Relaxed structures: P63/mmc TiSe(10-10) on Im-3m W(110)

5 cells of TiSe(10-10) on 16 of W(110), with [0001] along [3-31]; the film is strained by +2.6% and −4.6% in the plane and +0.7% along its normal. The learned potential PET-MAD placed the film on the substrate, for up to three pairs of terminations. DFT then relaxed up to 6 Å on each side of the interface, with the rest of the substrate held and the rest of the film rigid, and the same atoms of each slab alone.

The interface (40 Se, 40 Ti and 96 W atoms), relaxed in r2SCAN+rVV10:
176
Lattice="-4.5594 5.1584 0 -12.7663 -10.3168 0 0 0 38.4" pbc="T T F"
W -11.854 -9.024 7.181
W -15.501 -6.445 7.181
W -12.765 -6.445 7.181
W -10.03 -6.445 7.181
W -13.677 -3.866 7.181
W -10.942 -3.866 7.181
W -8.206 -3.866 7.181
W -5.47 -3.866 7.181
W -11.854 -1.287 7.181
W -9.118 -1.287 7.181
W -6.382 -1.287 7.181
W -3.647 -1.287 7.181
W -7.294 1.292 7.181
W -4.559 1.292 7.181
W -1.823 1.292 7.181
W -5.47 3.871 7.181
W -12.765 -10.315 9.332
W -13.677 -7.736 9.332
W -10.941 -7.736 9.332
W -14.589 -5.157 9.332
W -11.853 -5.157 9.332
W -9.118 -5.157 9.332
W -6.382 -5.157 9.332
W -12.765 -2.578 9.332
W -10.03 -2.578 9.332
W -7.294 -2.578 9.332
W -4.558 -2.578 9.332
W -8.206 0.001 9.332
W -5.47 0.001 9.332
W -2.734 0.001 9.332
W -6.382 2.58 9.332
W -3.646 2.58 9.332
W -11.854 -9.027 11.56
W -15.502 -6.448 11.56
W -12.766 -6.448 11.56
W -10.031 -6.448 11.56
W -13.678 -3.869 11.56
W -10.943 -3.869 11.56
W -8.207 -3.869 11.56
W -5.471 -3.869 11.56
W -11.854 -1.29 11.56
W -9.119 -1.29 11.56
W -6.383 -1.29 11.56
W -3.647 -1.29 11.56
W -7.295 1.29 11.56
W -4.559 1.29 11.56
W -1.824 1.29 11.56
W -5.471 3.869 11.56
W -13.682 -7.748 13.795
W -10.944 -7.746 13.793
W -14.597 -5.163 13.802
W -11.851 -5.162 13.784
W -9.115 -5.157 13.785
W -6.379 -5.155 13.789
W -12.769 -2.586 13.786
W -10.023 -2.574 13.789
W -7.287 -2.572 13.8
W -4.552 -2.574 13.805
W -8.196 0.001 13.812
W -5.466 0.007 13.819
W -2.736 -0.004 13.81
W -6.377 2.578 13.818
W -3.652 2.574 13.815
W -4.563 5.147 13.812
W -12.762 -6.451 15.985
W -10.021 -6.459 16.016
W -13.676 -3.874 16.016
W -10.932 -3.863 16.005
W -8.21 -3.862 16.028
W -5.469 -3.869 16.001
W -11.86 -1.301 16.003
W -9.11 -1.293 16.027
W -1.819 1.29 16.043
W -11.851 -9.037 16.052
W -15.504 -6.451 16.058
W -6.378 -1.29 16.076
W -3.643 -1.295 16.059
W -7.286 1.285 16.076
W -4.558 1.284 16.082
W -5.466 3.866 16.08
W -11.903 -5.209 18.12
W -10.893 0.034 18.113
W -10.879 -7.787 18.244
W -13.666 -7.719 18.209
W -4.566 -2.618 18.249
W -17.277 -5.179 18.329
W -9.12 -5.166 18.251
W -14.59 -5.118 18.285
W -12.738 -2.582 18.261
W -10.051 -2.591 18.278
W -7.352 -2.543 18.277
W -8.191 -0.052 18.301
W -2.723 0.006 18.256
W -6.362 2.548 18.334
W -3.639 2.615 18.323
W -5.494 0.018 18.356
Se -12.019 -6.738 20.303
Se -6.158 -3.638 20.309
Se -3.847 -1.165 20.293
Ti -11.517 -1.108 20.299
Se -1.485 1.123 20.29
Ti -11.485 -4.149 20.413
Ti -14.695 -6.64 20.487
Ti -7.882 1.454 20.509
Se -9.154 -5.114 20.73
Ti -4.153 1.393 20.657
Ti -5.743 3.752 20.709
Ti -9.569 -7.577 20.827
Ti -8.745 -2.67 20.894
Ti -11.722 -9.408 21
Ti -6.37 -0.968 20.954
Se -13.849 -4.626 22.07
Se -8.652 -0.485 22.149
Se -3.706 3.651 22.231
Se -11.169 -2.554 22.336
Se -6.099 1.489 22.256
Se -2.6 -0.028 23.133
Se -12.857 -8.242 23.154
Se -5.155 -2.075 23.151
Se -10.241 -6.285 23.29
Se -7.725 -4.073 23.27
Ti -15.067 -3.441 24.118
Ti -7.492 -1.761 24.147
Ti -4.768 4.921 24.23
Ti -12.652 -5.95 24.313
Ti -10.155 -3.936 24.302
Ti -12.351 -1.233 24.305
Ti -4.969 0.235 24.254
Ti -9.862 0.777 24.302
Ti -2.484 2.261 24.27
Ti -7.319 2.846 24.259
Se -15.1 -5.709 25.222
Se -12.583 -3.606 25.223
Se -9.948 -1.569 25.238
Se -7.423 0.514 25.237
Se -4.894 2.577 25.236
Se -11.538 -7.237 26.201
Se -8.985 -5.173 26.201
Se -6.431 -3.11 26.201
Se -3.878 -1.047 26.201
Se -1.325 1.017 26.201
Ti -13.924 -7.012 27.252
Ti -11.37 -4.949 27.252
Ti -16.269 -4.366 27.255
Ti -8.817 -2.885 27.252
Ti -13.716 -2.302 27.255
Ti -6.264 -0.822 27.252
Ti -11.162 -0.239 27.255
Ti -3.71 1.241 27.252
Ti -8.609 1.824 27.255
Ti -6.056 3.888 27.255
Se -13.82 -4.658 28.073
Se -11.267 -2.594 28.073
Se -8.714 -0.531 28.073
Se -6.161 1.532 28.073
Se -3.607 3.596 28.073
Se -12.813 -8.263 29.352
Se -10.26 -6.2 29.352
Se -7.707 -4.136 29.352
Se -5.153 -2.073 29.352
Se -2.6 -0.01 29.352
Ti -12.801 -5.795 29.952
Ti -10.248 -3.731 29.952
Ti -14.827 -3.512 29.953
Ti -7.695 -1.668 29.952
Ti -12.273 -1.449 29.953
Ti -5.142 0.396 29.952
Ti -9.72 0.614 29.953
Ti -2.588 2.459 29.952
Ti -7.167 2.678 29.953
Ti -4.614 4.741 29.953
Se -15.092 -5.684 31.273
Se -12.539 -3.621 31.273
Se -9.985 -1.557 31.273
Se -7.432 0.506 31.273
Se -4.879 2.569 31.273

The strained slab of P63/mmc TiSe(10-10) alone (40 Se and 40 Ti atoms), relaxed in r2SCAN+rVV10:
80
Lattice="-4.5594 5.1584 0 -12.7663 -10.3168 0 0 0 25.6" pbc="T T F"
Se -11.454 -7.292 7.218
Se -8.905 -5.224 7.218
Se -6.349 -3.164 7.218
Se -3.796 -1.1 7.218
Se -1.245 0.965 7.218
Ti -13.756 -7.158 8.494
Ti -11.21 -5.1 8.494
Ti -16.269 -4.326 8.495
Ti -8.651 -3.033 8.496
Ti -13.707 -2.258 8.495
Ti -6.101 -0.971 8.493
Ti -11.161 -0.199 8.493
Ti -3.549 1.091 8.497
Ti -8.604 1.867 8.496
Ti -6.05 3.93 8.493
Se -13.738 -4.709 9.106
Se -11.181 -2.649 9.106
Se -8.63 -0.583 9.106
Se -6.077 1.48 9.106
Se -3.522 3.541 9.106
Se -12.735 -8.323 10.392
Se -10.182 -6.26 10.391
Se -7.627 -4.198 10.391
Se -5.076 -2.132 10.391
Se -2.521 -0.071 10.391
Ti -12.625 -5.96 11.158
Ti -10.07 -3.897 11.163
Ti -14.852 -3.464 11.165
Ti -7.52 -1.835 11.16
Ti -12.3 -1.403 11.159
Ti -4.963 0.23 11.16
Ti -9.743 0.664 11.163
Ti -2.412 2.291 11.163
Ti -7.194 2.724 11.162
Ti -4.638 4.789 11.159
Se -15.015 -5.745 12.268
Se -12.461 -3.682 12.269
Se -9.909 -1.617 12.268
Se -7.354 0.445 12.268
Se -4.802 2.509 12.269
Se -11.458 -7.294 13.278
Se -8.905 -5.23 13.278
Se -6.352 -3.167 13.278
Se -3.798 -1.104 13.278
Se -1.245 0.96 13.278
Ti -13.844 -7.069 14.329
Ti -11.29 -5.006 14.329
Ti -16.189 -4.423 14.332
Ti -8.737 -2.942 14.329
Ti -13.636 -2.359 14.332
Ti -6.184 -0.879 14.329
Ti -11.083 -0.296 14.332
Ti -3.631 1.184 14.329
Ti -8.529 1.767 14.332
Ti -5.976 3.831 14.332
Se -13.741 -4.715 15.15
Se -11.188 -2.651 15.15
Se -8.634 -0.588 15.15
Se -6.081 1.475 15.15
Se -3.528 3.539 15.15
Se -12.733 -8.32 16.429
Se -10.18 -6.257 16.429
Se -7.627 -4.193 16.429
Se -5.074 -2.13 16.429
Se -2.52 -0.067 16.429
Ti -12.722 -5.851 17.028
Ti -10.168 -3.788 17.028
Ti -14.747 -3.569 17.029
Ti -7.615 -1.725 17.028
Ti -12.194 -1.506 17.029
Ti -5.062 0.339 17.028
Ti -9.64 0.557 17.029
Ti -2.509 2.402 17.028
Ti -7.087 2.621 17.029
Ti -4.534 4.684 17.029
Se -15.012 -5.741 18.35
Se -12.459 -3.678 18.35
Se -9.906 -1.614 18.35
Se -7.353 0.449 18.35
Se -4.799 2.512 18.35
